Relaxed crystal structures

NiIn (P6/mmm), relaxed in r2SCAN+rVV10:
{"group": "P6/mmm", "cell": {"a": 5.201, "c": 4.305}, "sites": [["Ni", "3f", 0.5, 0, 0], ["In", "1a", 0, 0, 0], ["In", "2d", "1/3", "2/3", 0.5]]}

Pt3In2Ga (P6/mmm), relaxed in r2SCAN+rVV10:
{"group": "P6/mmm", "cell": {"a": 5.434, "c": 4.58}, "sites": [["Pt", "3f", 0.5, 0, 0], ["Ga", "1a", 0, 0, 0], ["In", "2d", "1/3", "2/3", 0.5]]}
